Relaxed structures from a DFT study of these cases:
- a Ga vacancy with added 2 H near the interface of amorphous SiO2 on amorphous InGaZnO4 (model 2)
- a Ga vacancy near the interface of amorphous SiO2 on amorphous InGaZnO4 (model 2)

They can include metastable forms and reference structures, such as a clean host or a free molecule. Learned potentials proposed many of the starting structures, and made any amorphous part.

A periodic cell (Ga19H2In20O150Si35Zn20, charge +3, net moment 2 μB), relaxed in r2SCAN:
246
Lattice="11 0 0 0 11 0 0 0 26.7144" pbc="T T T"
In 10.955 9.063 0.013
In 8.428 5.92 0.108
Zn 9.03 1.199 0.208
O 6.991 1.567 0.21
Zn 10.759 3.562 0.52
O 7.191 4.071 0.605
O 6.64 6.987 0.694
Zn 5.851 0.224 0.833
O 6.738 9.543 0.857
Ga 2.518 10.527 1.028
O 9.697 10.573 1.015
Zn 2.698 7.6 1.132
O 9.673 7.832 1.242
O 4.217 0.039 1.719
Zn 2.402 2.512 1.657
O 3.94 6.263 1.679
O 9.631 2.458 1.814
O 1.473 9.16 1.781
O 1.103 4.073 1.911
O 1.614 0.838 2.144
O 9.107 5.367 2.08
In 8.402 9.261 2.229
Zn 10.697 6.629 2.316
Zn 10.566 0.691 2.431
In 7.916 3.44 2.533
In 5.728 6.618 2.554
O 1.46 6.812 2.945
O 3.47 3.257 3.044
In 2.807 5.215 3.106
Ga 4.591 10.183 3.341
O 6.687 1.998 3.421
O 7.458 7.611 3.441
In 0.074 3.508 3.592
O 6.788 5.04 3.643
Ga 1.673 8.559 3.592
O 8.941 10.774 3.617
O 3.578 8.675 3.69
O 6.389 10.113 3.683
Ga 8.523 5.997 3.81
Zn 4.845 2.282 3.871
Zn 1.915 0.751 4.199
O 0.144 1.594 4.274
O 9.217 4.061 4.305
O 3.878 0.535 4.398
Ga 7.376 0.593 4.432
O 4.424 6.123 4.44
O 10.063 6.769 4.448
O 0.969 9.94 4.626
O 1.573 4.529 5.023
Zn 6.889 8.631 5.082
Zn 10.11 0.063 5.176
Ga 5.788 5.054 5.295
Ga 3.736 7.595 5.447
O 4.71 3.469 5.605
O 1.821 7.696 5.57
O 8.613 1.293 5.818
Ga 2.82 3.448 5.973
In 0.308 6.2 6.027
O 5.051 8.875 5.954
O 6.181 0.691 6.086
O 2.392 1.652 6.226
In 9.197 3.24 6.218
O 6.663 6.579 6.154
O 8.276 9.428 6.202
O 7.163 4.06 6.45
In 4.257 10.903 6.384
Ga 1.106 9.361 6.466
Zn 6.154 2.478 6.816
O 0.008 10.859 6.923
O 9.584 5.242 7.049
O 4.008 6.631 7.121
Zn 7.808 0.157 7.288
O 2.697 9.783 7.298
Ga 0.897 1.393 7.357
O 10.916 2.943 7.362
Ga 7.745 5.661 7.354
Zn 5.629 7.665 7.495
O 10.92 8.266 7.603
Ga 9.088 8.69 7.643
O 2.98 3.894 7.761
O 1.169 6.007 8.106
Ga 2.974 5.67 8.206
O 4.47 0.583 8.447
O 8.257 7.225 8.415
O 7.284 1.828 8.466
Zn 10.94 4.46 8.67
Zn 3.355 2.282 8.789
O 8.362 9.935 8.877
O 5.444 8.726 9.025
O 1.703 1.318 9.059
O 6.84 5.32 9.092
In 3.574 9.672 9.168
Ga 0.643 7.604 9.295
O 9.93 1.376 9.591
Ga 8.518 2.516 9.706
O 9.186 4.198 9.78
Ga 8.629 5.984 9.847
In 5.871 1.167 9.915
O 4.839 2.949 9.9
O 2.488 7.851 9.863
O 3.844 5.533 9.983
O 10.467 6.454 10.149
Ga 5.575 4.59 10.16
Zn 9.758 10.533 10.156
Ga 0.531 2.022 10.283
In 7.049 8.821 10.302
O 0.885 3.801 10.44
H 3.266 4.951 10.521
O 0.078 9.083 10.55
O 3.346 10.573 11.029
O 8.004 7.08 11.223
O 6.085 10.579 11.241
O 7.572 2.036 11.259
Ga 3.491 7.199 11.38
Zn 0.273 5.159 11.566
O 0.358 0.863 11.722
O 8.611 9.75 11.667
O 5.276 7.8 11.812
In 1.497 10.05 11.802
O 5.964 4.769 11.953
O 2.884 2.492 12.064
In 9.752 8.044 12.238
O 3.941 1.942 12.263
O 2.789 5.797 12.413
In 7.525 0.302 12.628
In 4.555 9.711 12.561
Zn 7.137 3.394 12.691
O 2.783 8.493 12.68
In 6.841 6.42 12.883
O 10.893 6.436 12.859
In 10.962 1.411 13.639
O 6.422 1.893 13.644
Zn 1.419 7.266 13.567
O 0.32 9.142 13.596
O 1.883 0.177 13.812
H 2.355 3.102 13.75
O 10.373 3.292 13.815
O 8.125 4.658 13.814
O 8.295 7.589 13.889
O 9.039 0.361 14.076
O 5.624 10.583 14.105
In 3.625 5.456 14.233
O 5.431 6.468 14.498
O 2.503 3.593 14.57
Si 1.093 10.078 14.703
Si 5.64 1.067 14.794
Si 9.244 3.962 14.793
O 4.154 1.66 15.112
O 2.308 6.725 15.27
O 0.041 0.093 15.483
Si 8.286 7.931 15.475
Si 9.441 10.714 15.53
O 8.462 2.822 15.677
O 9.323 9.138 15.678
Si 3.339 2.83 15.822
Si 5.475 7.454 15.834
O 4.213 8.445 15.784
O 6.768 8.381 15.828
O 10.046 4.861 15.903
O 1.776 9.244 15.865
O 6.414 1.213 16.201
O 4.247 4.176 16.154
Si 2.718 7.993 16.225
O 8.59 6.8 16.553
Si 7.859 1.745 16.721
O 8.795 0.433 16.776
O 2.364 2.352 16.965
O 5.314 6.426 17.064
Si 9.546 5.681 17.222
Si 4.904 4.934 17.508
O 2.66 7.675 17.771
O 6.175 4.12 17.965
O 10.673 6.381 18.144
O 0.472 0.984 18.231
O 7.844 2.262 18.231
O 8.692 4.76 18.219
Si 1.766 1.962 18.441
O 3.752 4.929 18.607
Si 7.556 3.759 18.745
O 1.305 3.321 19.164
O 9.908 9.874 19.238
O 2.922 1.184 19.277
Si 2.658 8.035 19.355
Si 10.788 0.227 19.511
O 3.111 9.556 19.593
Si 10.916 6.689 19.744
O 1.185 7.678 19.878
O 3.698 7.08 20.115
Si 3.84 5.481 20.154
O 9.841 1.265 20.325
O 7.441 3.806 20.333
Si 2.647 10.934 20.308
O 9.715 7.538 20.43
O 0.154 5.265 20.5
O 1.048 10.867 20.481
Si 1.24 4.061 20.612
Si 9.316 9.101 20.588
O 5.293 5.196 20.71
O 7.721 9.158 20.919
O 2.675 4.731 20.96
Si 6.474 4.431 21.474
O 3.337 0.163 21.737
O 0.979 2.913 21.72
Si 9.366 0.697 21.779
O 9.872 10.105 21.793
O 7.75 0.627 21.887
O 5.601 9.997 22.179
Si 7.199 10.102 22.161
O 5.808 3.219 22.3
O 7.238 5.508 22.36
O 10.021 1.619 22.923
Si 4.381 10.763 22.906
Si 0.461 2.333 23.136
O 9.57 5.018 23.395
O 8.791 7.448 23.363
O 4.981 1.079 23.637
Si 8.228 5.931 23.558
O 7.784 9.778 23.645
Si 5.31 2.653 23.703
O 1.368 1.27 23.99
O 3.709 9.839 24.052
O 3.924 3.372 24.207
O 0.487 3.548 24.19
O 0.899 6.071 24.239
Si 8.816 8.736 24.344
Si 10.752 4.945 24.465
O 6.459 2.969 24.814
O 3.214 7.329 24.755
O 10.245 9.266 24.813
O 7.559 5.713 24.984
Si 3.934 8.719 25.199
Si 2.022 6.405 25.35
O 5.536 8.476 25.354
Si 1.162 1.301 25.608
Si 3.422 3.559 25.724
O 8.105 8.274 25.76
O 2.688 4.984 25.909
O 10.228 4.968 26.026
O 10.741 1.877 26.142
O 1.446 10.843 26.24
O 2.352 2.37 26.25
Si 6.343 3.023 26.425
Si 6.663 8.324 26.477
O 1.284 7.199 26.559
O 4.715 3.234 26.711
O 3.454 9.133 26.691

A periodic cell (Ga19H2In20O150Si35Zn20, charge +3, net moment 2 μB), relaxed in r2SCAN:
246
Lattice="11 0 0 0 11 0 0 0 26.7144" pbc="T T T"
In 10.964 9.067 0.012
In 8.429 5.904 0.087
Zn 9.034 1.205 0.203
O 6.996 1.557 0.208
Zn 10.764 3.565 0.524
O 7.21 4.06 0.597
O 6.655 6.976 0.687
Zn 5.855 0.211 0.821
O 6.751 9.535 0.852
Ga 2.528 10.529 1.027
O 9.704 10.582 1.007
Zn 2.709 7.603 1.136
O 9.697 7.848 1.252
Zn 2.41 2.522 1.635
O 4.222 0.057 1.717
O 3.965 6.269 1.656
O 9.641 2.457 1.809
O 1.476 9.169 1.776
O 1.112 4.085 1.908
O 1.612 0.851 2.13
O 9.128 5.377 2.061
In 8.423 9.273 2.224
Zn 10.73 6.621 2.284
Zn 10.572 0.709 2.422
In 7.942 3.456 2.535
In 5.747 6.637 2.545
O 1.488 6.815 2.93
O 3.491 3.268 3.002
In 2.84 5.225 3.087
Ga 4.602 10.202 3.342
O 6.703 2.027 3.432
O 7.484 7.636 3.433
In 0.124 3.527 3.612
O 6.824 5.068 3.628
Ga 1.678 8.567 3.584
O 8.957 10.805 3.607
O 3.587 8.692 3.664
O 6.403 10.139 3.671
Zn 4.854 2.305 3.848
Ga 8.557 6.023 3.79
Zn 1.93 0.753 4.162
O 0.184 1.616 4.305
O 9.255 4.072 4.292
O 3.877 0.56 4.392
Ga 7.389 0.612 4.425
O 4.457 6.151 4.402
O 10.101 6.768 4.443
O 0.982 9.962 4.606
O 1.623 4.55 5.036
Zn 6.904 8.648 5.078
Zn 10.114 0.073 5.165
Ga 5.816 5.094 5.275
Ga 3.752 7.615 5.417
O 1.834 7.729 5.544
O 4.738 3.505 5.569
O 8.621 1.32 5.825
O 5.055 8.914 5.922
Ga 2.871 3.509 6.016
In 0.348 6.219 6.038
O 6.189 0.705 6.083
O 6.676 6.622 6.143
In 9.23 3.268 6.209
O 8.294 9.453 6.193
O 2.461 1.706 6.304
O 7.197 4.098 6.398
Ga 1.123 9.374 6.447
In 4.264 10.934 6.378
Zn 6.184 2.515 6.741
O 0.014 10.862 6.899
O 9.611 5.262 7.053
O 4.013 6.646 7.057
Zn 7.815 0.177 7.282
Ga 0.895 1.396 7.324
O 10.955 2.969 7.347
Ga 7.771 5.695 7.322
O 2.707 9.828 7.289
Zn 5.596 7.702 7.479
O 10.924 8.267 7.571
Ga 9.091 8.711 7.643
O 3.143 3.943 7.805
O 1.249 6.008 8.082
Ga 3.075 5.73 8.295
O 7.225 1.9 8.447
O 8.26 7.243 8.413
O 4.462 0.673 8.462
Zn 3.281 2.259 8.694
Zn 10.98 4.486 8.677
O 8.345 9.961 8.872
O 1.672 1.262 9.043
O 6.922 5.232 9.04
O 5.447 8.828 8.973
In 3.551 9.716 9.176
Ga 0.643 7.597 9.255
O 9.876 1.357 9.525
Ga 8.499 2.538 9.681
O 9.224 4.178 9.806
Ga 8.662 5.96 9.823
In 5.902 1.146 9.891
O 4.049 5.834 9.902
O 2.432 7.941 9.858
O 4.789 3.021 10.098
Ga 5.559 4.832 10.149
O 10.512 6.379 10.062
Ga 0.476 1.966 10.238
Zn 9.713 10.537 10.211
In 7.035 8.828 10.285
O 0.879 3.725 10.414
O 10.992 9.028 10.543
H 4.378 3.009 10.978
O 3.311 10.637 11.03
O 7.549 2.013 11.22
O 8.012 7.074 11.174
O 6.049 10.587 11.23
Ga 3.516 7.092 11.278
Zn 0.36 5.141 11.507
O 0.257 0.751 11.648
O 8.554 9.724 11.702
In 1.479 9.949 11.739
O 5.302 7.844 11.778
O 6.062 4.777 11.923
In 9.733 7.999 12.242
O 2.427 2.457 12.262
O 2.778 5.781 12.425
O 3.606 2.286 12.453
In 7.471 0.307 12.637
O 2.807 8.449 12.602
In 4.508 9.73 12.551
Zn 7.261 3.414 12.683
O 10.921 6.397 12.794
In 6.725 6.529 12.798
Zn 1.467 7.211 13.495
In 0.039 1.329 13.579
O 6.342 1.962 13.573
O 0.305 9.054 13.564
O 8.481 4.446 13.723
O 1.868 0.065 13.76
O 8.281 7.438 13.865
O 9.038 0.419 14.031
O 5.612 10.638 14.076
O 10.834 3.213 14.203
In 3.547 5.361 14.251
O 5.377 6.391 14.463
H 1.304 3.566 14.606
O 2.323 3.603 14.705
Si 1.066 9.991 14.674
Si 5.597 1.141 14.753
Si 9.462 3.88 14.873
O 4.095 1.679 15.088
O 2.265 6.682 15.269
O 0.018 0.021 15.44
Si 8.259 7.868 15.432
O 9.26 9.116 15.529
Si 9.409 10.695 15.462
O 8.624 2.761 15.719
Si 3.247 2.812 15.834
Si 5.439 7.381 15.794
O 6.733 8.307 15.751
O 4.186 8.383 15.769
O 1.753 9.195 15.856
O 10.125 4.885 15.975
O 6.415 1.314 16.135
O 4.243 4.117 16.133
Si 2.688 7.942 16.22
O 8.606 6.809 16.567
O 8.726 0.341 16.732
Si 7.883 1.717 16.704
O 2.35 2.275 17.008
O 5.315 6.363 17.035
Si 9.55 5.695 17.263
Si 4.904 4.871 17.482
O 2.634 7.651 17.774
O 6.176 4.062 17.95
O 7.873 2.225 18.219
O 8.675 4.75 18.217
O 10.652 6.397 18.205
O 0.45 0.936 18.259
Si 1.74 1.918 18.477
O 3.757 4.878 18.587
Si 7.56 3.72 18.733
O 1.276 3.291 19.172
O 2.895 1.156 19.325
O 9.882 9.836 19.276
Si 2.66 8.006 19.36
Si 10.773 0.181 19.542
O 3.115 9.525 19.61
Si 10.921 6.678 19.801
O 1.197 7.658 19.92
Si 3.85 5.44 20.131
O 3.71 7.039 20.089
O 7.446 3.762 20.323
Si 2.631 10.892 20.335
O 9.838 1.234 20.352
O 0.162 5.245 20.534
O 9.725 7.517 20.506
O 1.033 10.805 20.504
Si 1.243 4.035 20.619
Si 9.306 9.076 20.637
O 5.305 5.163 20.686
O 2.688 4.694 20.944
O 7.71 9.133 20.959
Si 6.486 4.407 21.459
O 0.985 2.885 21.726
O 3.317 0.13 21.763
Si 9.357 0.682 21.808
O 9.859 10.089 21.835
O 7.741 0.614 21.913
O 5.592 9.984 22.204
Si 7.189 10.089 22.191
O 5.819 3.205 22.299
O 7.257 5.49 22.333
O 10.015 1.613 22.943
Si 4.373 10.753 22.926
Si 0.461 2.322 23.144
O 9.585 5.019 23.387
O 8.789 7.444 23.358
Si 8.234 5.922 23.541
O 4.972 1.077 23.643
Si 5.317 2.647 23.702
O 7.776 9.77 23.676
O 1.371 1.26 23.992
O 3.707 9.838 24.08
O 3.936 3.378 24.204
O 0.496 3.544 24.188
O 0.912 6.068 24.242
Si 8.823 8.725 24.348
Si 10.763 4.943 24.46
O 6.47 2.956 24.811
O 3.227 7.323 24.77
O 10.253 9.256 24.812
O 7.559 5.697 24.963
Si 3.947 8.711 25.214
Si 2.031 6.4 25.358
O 5.549 8.468 25.355
Si 1.171 1.297 25.609
Si 3.434 3.558 25.721
O 8.123 8.248 25.766
O 2.693 4.976 25.915
O 10.235 4.964 26.02
O 10.754 1.878 26.146
O 2.366 2.364 26.244
O 1.458 10.838 26.238
Si 6.354 3.015 26.422
Si 6.678 8.315 26.476
O 1.291 7.194 26.565
O 4.727 3.232 26.707
O 3.475 9.13 26.707

A periodic cell (Ga19H2In20O150Si35Zn20, charge +4, net moment 1 μB), relaxed in r2SCAN:
246
Lattice="11 0 0 0 11 0 0 0 26.7144" pbc="T T T"
In 8.337 5.877 0.001
In 0 9.139 0.027
O 3.463 9.198 0.036
Zn 9.016 1.296 0.212
O 6.984 1.574 0.232
Zn 10.757 3.638 0.505
O 7.199 4.072 0.553
O 6.621 6.993 0.689
Zn 5.835 0.234 0.855
O 6.773 9.575 0.864
Ga 2.525 10.599 1.079
O 9.739 10.7 1.062
Zn 2.672 7.675 1.157
O 9.72 8.014 1.298
O 3.92 6.33 1.637
Zn 2.401 2.58 1.659
O 4.207 0.148 1.768
O 9.609 2.545 1.818
O 1.468 9.243 1.815
O 1.095 4.142 1.888
O 9.087 5.488 2.007
O 1.598 0.919 2.2
Zn 10.703 6.718 2.273
In 8.411 9.348 2.261
Zn 10.534 0.792 2.502
In 7.884 3.536 2.529
In 5.69 6.718 2.546
O 3.475 3.337 3.019
O 1.457 6.901 2.962
In 2.808 5.291 3.076
O 7.425 7.741 3.416
Ga 4.58 10.342 3.413
O 6.64 2.141 3.455
In 0.053 3.626 3.575
O 6.78 5.148 3.612
Ga 1.665 8.675 3.628
O 8.956 10.909 3.582
Ga 8.489 6.113 3.747
O 3.585 8.815 3.686
O 6.386 10.292 3.76
Zn 4.812 2.436 4.009
O 0.099 1.688 4.236
Zn 1.899 0.905 4.333
O 9.196 4.167 4.275
O 10.027 6.914 4.347
O 4.445 6.25 4.367
O 3.852 0.663 4.511
Ga 7.345 0.776 4.481
O 0.915 10.079 4.656
O 1.523 4.646 4.982
Zn 6.93 8.744 5.083
Zn 10.088 0.079 5.222
Ga 5.769 5.164 5.291
Ga 3.762 7.713 5.401
O 1.848 7.868 5.506
O 4.617 3.658 5.649
O 8.648 1.37 5.765
In 0.339 6.369 5.853
O 5.096 8.985 5.944
Ga 2.764 3.685 6.068
O 6.725 6.696 6.085
O 6.188 0.971 6.226
In 9.101 3.326 6.202
O 8.333 9.58 6.176
O 2.232 1.901 6.267
O 7.12 4.169 6.416
Ga 1.103 9.507 6.499
In 4.372 10.967 6.455
O 9.609 5.338 6.902
O 0.014 0.017 6.992
O 4.068 6.661 6.976
Zn 6.092 2.729 7.202
Zn 7.872 0.299 7.305
Ga 7.819 5.795 7.289
O 2.719 9.895 7.279
Zn 5.662 7.704 7.438
Ga 0.822 1.578 7.471
O 10.885 8.389 7.539
O 10.633 2.982 7.649
Ga 9.046 8.78 7.658
O 1.229 6.146 7.803
O 2.84 4.086 7.87
Ga 3.04 5.936 8.278
Zn 10.95 4.737 8.379
O 8.257 7.3 8.415
O 4.46 0.559 8.536
O 7.618 1.876 8.541
Zn 3.43 2.384 8.663
O 8.312 10.006 8.895
O 7.221 5.117 9.003
O 5.467 8.681 9.001
O 1.745 1.561 9.12
O 5.229 3.049 9.115
In 3.599 9.58 9.132
Ga 0.599 7.548 9.155
O 2.484 7.66 9.581
O 10.542 6.128 9.745
In 6.005 1.147 9.834
O 4.205 5.778 9.786
Ga 5.681 4.665 9.901
Ga 8.696 5.918 9.899
Ga 8.672 2.5 9.953
O 10.059 1.313 10.1
Zn 9.688 10.426 10.216
In 6.979 8.81 10.377
O 10.983 8.908 10.495
Ga 0.75 1.778 10.6
O 9.162 4.143 10.597
O 3.282 10.258 11.023
Ga 3.66 6.944 11.171
O 8.016 7.03 11.216
O 5.987 10.575 11.236
O 7.433 1.968 11.275
O 3.967 2.268 11.492
O 0.981 3.392 11.591
H 1.827 3.87 11.555
O 5.931 4.699 11.743
O 8.536 9.697 11.699
O 5.316 7.801 11.842
In 1.483 9.672 11.765
Zn 10.366 4.617 12.05
O 0.886 0.727 12.089
H 4.269 4.789 12.061
O 3.384 5.19 12.298
O 2.659 7.886 12.416
In 9.623 8.029 12.363
O 3.667 1.626 12.469
In 7.422 0.272 12.666
Zn 7.011 3.339 12.665
O 10.764 6.343 12.682
In 4.406 9.607 12.708
In 6.744 6.376 12.847
Zn 1.256 7.062 13.52
O 0.349 8.962 13.529
O 8.059 4.731 13.613
O 6.213 1.933 13.689
In 0.699 2.004 13.688
O 9.094 0.689 13.79
O 10.28 3.468 13.793
O 2.578 10.306 13.792
O 8.193 7.569 13.915
O 5.735 10.509 14.086
In 3.453 5.14 14.367
O 5.291 6.282 14.44
O 2.37 3.1 14.503
Si 1.267 9.859 14.587
Si 9.092 4.11 14.736
Si 5.688 0.963 14.872
O 0.301 0.157 14.973
Si 9.606 0.004 15.136
O 2.136 6.514 15.214
O 9.067 9.507 15.349
O 4.211 1.379 15.414
Si 8.199 8.146 15.44
O 8.206 3.043 15.552
O 4.048 8.213 15.73
Si 3.213 2.559 15.81
O 9.815 5.061 15.839
Si 5.36 7.264 15.775
O 6.619 8.243 15.816
O 1.511 8.987 15.912
O 4.072 3.987 16.118
O 6.686 1.002 16.15
Si 2.551 7.787 16.21
O 9.295 0.841 16.46
Si 8.021 1.819 16.593
O 8.833 7.266 16.609
O 2.232 2.172 16.984
O 5.252 6.203 16.992
Si 9.385 5.871 17.199
Si 4.779 4.737 17.468
O 2.557 7.47 17.757
O 5.98 3.816 17.933
O 8.258 5.039 17.996
O 8.042 2.363 18.101
O 10.562 6.219 18.239
O 0.402 0.827 18.275
Si 1.675 1.827 18.473
Si 7.463 3.779 18.616
O 3.645 4.818 18.579
O 1.222 3.205 19.173
O 2.841 1.071 19.314
Si 2.57 7.911 19.33
O 9.799 9.762 19.307
O 3.034 9.436 19.533
Si 10.72 0.09 19.558
Si 10.844 6.581 19.812
O 1.101 7.589 19.884
Si 3.784 5.374 20.121
O 3.611 6.968 20.1
O 7.435 3.813 20.215
Si 2.575 10.792 20.301
O 9.812 1.159 20.378
O 9.656 7.431 20.524
O 0.982 10.694 20.509
Si 1.206 3.951 20.616
O 5.265 5.137 20.628
O 0.128 5.167 20.567
Si 9.249 8.996 20.672
O 2.656 4.596 20.953
O 7.658 9.061 21.016
Si 6.494 4.442 21.38
O 3.268 0.019 21.729
O 0.947 2.804 21.726
Si 9.331 0.616 21.833
O 7.712 0.563 21.934
O 9.811 10.014 21.871
O 7.283 5.561 22.208
O 5.552 9.944 22.246
Si 7.147 10.048 22.223
O 5.876 3.267 22.293
Si 4.328 10.752 22.909
O 9.986 1.551 22.974
Si 0.419 2.291 23.152
O 9.568 5.039 23.346
O 8.819 7.464 23.375
O 4.911 1.126 23.534
Si 8.222 5.948 23.457
Si 5.307 2.677 23.659
O 7.72 9.751 23.725
O 1.349 1.266 24.027
O 3.681 9.905 24.131
O 3.942 3.423 24.195
O 0.452 3.55 24.162
O 0.896 6.088 24.255
Si 10.741 4.961 24.427
Si 8.802 8.737 24.373
O 6.451 2.914 24.8
O 3.199 7.383 24.816
O 7.486 5.693 24.855
O 10.205 9.327 24.863
Si 3.926 8.771 25.251
Si 2.009 6.436 25.375
O 5.53 8.527 25.393
Si 1.159 1.343 25.636
Si 3.428 3.594 25.709
O 8.111 8.195 25.781
O 2.678 5.009 25.916
O 10.175 4.994 25.979
O 10.744 1.934 26.171
O 2.358 2.406 26.256
O 1.438 10.892 26.297
Si 6.329 3.01 26.404
Si 6.668 8.343 26.496
O 1.258 7.233 26.584
O 4.715 3.259 26.702

A periodic cell (Ga19H2In20O150Si35Zn20, charge +2, net moment 1 μB), relaxed in r2SCAN:
246
Lattice="11 0 0 0 11 0 0 0 26.7144" pbc="T T T"
In 8.358 5.923 0.042
O 3.438 9.21 0.026
In 10.94 9.154 0.029
Zn 9.012 1.292 0.232
O 6.972 1.587 0.226
Zn 10.748 3.643 0.521
O 7.195 4.09 0.55
O 6.609 7.014 0.683
Zn 5.837 0.262 0.901
O 6.742 9.588 0.875
O 9.695 10.677 1.018
Ga 2.493 10.617 1.078
Zn 2.641 7.687 1.157
O 9.674 7.957 1.256
O 3.904 6.36 1.636
Zn 2.423 2.59 1.682
O 4.181 0.161 1.753
O 9.601 2.558 1.819
O 1.431 9.25 1.797
O 1.093 4.149 1.895
O 9.06 5.468 2.026
O 1.585 0.941 2.18
In 8.426 9.367 2.244
Zn 10.68 6.718 2.279
Zn 10.535 0.793 2.466
In 7.872 3.545 2.534
In 5.672 6.746 2.548
O 3.555 3.4 2.95
O 1.437 6.906 2.959
In 2.804 5.309 3.09
O 6.628 2.148 3.449
O 7.405 7.762 3.41
Ga 4.531 10.374 3.414
In 0.037 3.62 3.57
O 6.752 5.165 3.615
Ga 1.634 8.684 3.616
O 8.898 10.908 3.608
Ga 8.457 6.125 3.75
O 3.545 8.843 3.677
O 6.327 10.312 3.75
Zn 4.805 2.474 4.032
Zn 1.865 0.907 4.277
O 0.109 1.735 4.317
O 9.182 4.18 4.276
O 9.996 6.935 4.336
O 4.427 6.297 4.369
O 3.805 0.711 4.486
Ga 7.327 0.771 4.479
O 0.878 10.089 4.621
O 1.525 4.651 4.981
Zn 6.871 8.786 5.059
Zn 10.073 0.161 5.19
Ga 5.739 5.186 5.296
Ga 3.73 7.753 5.41
O 1.813 7.884 5.492
O 4.577 3.708 5.647
O 8.6 1.374 5.802
In 0.312 6.365 5.82
O 5.046 9.033 5.955
Ga 2.747 3.729 6.132
O 6.703 6.703 6.083
O 6.135 1.013 6.203
In 9.088 3.323 6.19
O 8.211 9.593 6.222
O 2.306 1.923 6.356
O 7.098 4.171 6.409
In 4.297 0.067 6.456
Ga 1.055 9.522 6.467
O 9.585 5.329 6.887
O 10.989 0.034 6.965
O 4.038 6.692 6.979
Zn 6.102 2.733 7.247
O 2.675 9.928 7.228
Zn 7.778 0.301 7.337
Ga 7.801 5.79 7.28
Zn 5.655 7.73 7.416
Ga 0.823 1.576 7.454
O 10.832 8.411 7.508
O 10.626 2.974 7.632
O 1.167 6.148 7.743
Ga 8.995 8.785 7.65
O 2.792 4.159 7.931
Ga 2.987 6.033 8.309
Zn 10.944 4.724 8.357
O 8.255 7.282 8.408
O 4.437 0.561 8.55
O 7.521 1.841 8.601
Zn 3.381 2.429 8.715
O 8.299 9.983 8.925
O 7.216 5.109 8.999
O 5.459 8.639 9.019
In 3.588 9.544 9.046
O 1.722 1.536 9.112
O 5.188 3.135 9.052
Ga 0.547 7.545 9.097
O 2.419 7.672 9.437
O 10.533 6.109 9.739
O 4.201 5.853 9.817
Ga 8.637 2.462 9.95
Ga 5.654 4.711 9.889
Ga 8.688 5.902 9.89
In 5.816 1.266 9.999
O 10.04 1.29 10.097
Zn 9.679 10.408 10.23
In 6.978 8.836 10.373
O 10.926 8.854 10.495
Ga 0.752 1.672 10.604
O 9.167 4.111 10.57
O 3.24 10.102 10.955
O 7.996 7.033 11.199
O 4.148 2.038 11.334
O 7.445 1.976 11.323
Ga 3.724 6.929 11.273
O 6.033 10.58 11.261
O 1.016 3.282 11.628
H 1.889 3.709 11.566
O 5.982 4.732 11.726
O 8.543 9.693 11.73
In 1.48 9.525 11.752
O 5.277 7.864 11.944
Zn 10.363 4.542 12.029
O 0.83 0.594 12.077
H 4.296 4.678 12.076
O 3.447 5.13 12.327
O 2.45 7.679 12.32
In 9.62 7.997 12.332
O 3.767 1.346 12.394
In 4.462 9.947 12.637
In 7.479 0.295 12.684
Zn 7.034 3.372 12.665
O 10.657 6.26 12.734
In 6.737 6.41 12.846
In 0.836 1.976 13.609
O 8.117 4.728 13.627
Zn 1.173 6.934 13.559
O 0.327 8.885 13.558
O 9.124 0.704 13.827
O 6.288 2.008 13.77
O 10.352 3.419 13.804
O 2.585 10.197 13.766
O 8.188 7.59 13.916
O 5.839 10.559 14.132
In 3.495 5.112 14.373
O 2.418 3.096 14.534
O 5.331 6.252 14.482
Si 1.268 9.794 14.571
Si 9.168 4.098 14.723
Si 5.766 1.011 14.912
O 0.344 0.117 14.967
Si 9.654 0.005 15.149
O 2.16 6.471 15.231
Si 8.215 8.156 15.437
O 9.078 9.52 15.378
O 4.268 1.36 15.458
O 8.294 3.06 15.594
Si 3.267 2.546 15.821
O 9.889 5.062 15.832
Si 5.388 7.25 15.799
O 4.068 8.181 15.774
O 6.642 8.235 15.854
O 1.525 8.95 15.918
O 4.13 3.97 16.139
O 6.739 1.044 16.216
Si 2.565 7.753 16.213
O 9.357 0.837 16.487
Si 8.099 1.835 16.621
O 8.872 7.261 16.59
O 2.284 2.169 17.001
O 5.295 6.195 17.031
Si 9.434 5.873 17.177
Si 4.828 4.722 17.482
O 2.552 7.443 17.768
O 6.033 3.814 17.964
O 8.312 5.051 17.997
O 8.122 2.382 18.134
O 10.603 6.235 18.228
O 0.444 0.814 18.271
Si 1.71 1.821 18.473
Si 7.522 3.794 18.631
O 3.682 4.791 18.586
O 1.244 3.196 19.172
O 2.867 1.064 19.326
Si 2.587 7.897 19.331
O 9.819 9.758 19.29
Si 10.747 0.081 19.545
O 3.056 9.423 19.534
Si 10.864 6.582 19.805
O 1.124 7.585 19.909
Si 3.806 5.361 20.121
O 3.633 6.956 20.098
O 7.483 3.848 20.233
Si 2.595 10.779 20.302
O 9.842 1.159 20.355
O 9.669 7.432 20.509
O 1.002 10.675 20.502
Si 1.218 3.946 20.613
O 5.282 5.127 20.639
O 0.139 5.161 20.553
Si 9.261 8.997 20.657
O 2.667 4.594 20.951
O 7.668 9.065 20.991
Si 6.514 4.44 21.398
O 3.281 0.015 21.728
O 0.953 2.801 21.719
Si 9.339 0.622 21.806
O 9.822 10.021 21.847
O 7.719 0.57 21.876
O 5.564 9.949 22.226
Si 7.159 10.059 22.199
O 5.89 3.243 22.28
O 7.261 5.558 22.255
O 9.978 1.563 22.948
Si 4.343 10.749 22.91
Si 0.412 2.3 23.149
O 9.565 5.069 23.35
O 8.779 7.487 23.358
O 4.932 1.121 23.53
Si 8.211 5.965 23.498
Si 5.319 2.676 23.66
O 7.742 9.793 23.696
O 1.336 1.274 24.019
O 0.441 3.565 24.141
O 3.683 9.905 24.118
O 3.947 3.419 24.177
O 0.899 6.093 24.24
Si 10.736 4.976 24.432
Si 8.799 8.757 24.365
O 6.461 2.926 24.793
O 3.193 7.393 24.797
O 10.221 9.303 24.827
O 7.506 5.717 24.902
Si 3.913 8.779 25.255
Si 2.005 6.446 25.368
O 5.517 8.542 25.387
Si 1.15 1.356 25.636
Si 3.427 3.598 25.695
O 8.089 8.258 25.769
O 2.687 5.018 25.887
O 10.186 5.004 25.983
O 10.735 1.954 26.155
O 2.355 2.417 26.233
O 1.426 10.903 26.28
Si 6.335 3.029 26.403
Si 6.653 8.368 26.5
O 1.25 7.236 26.569
O 4.717 3.271 26.677
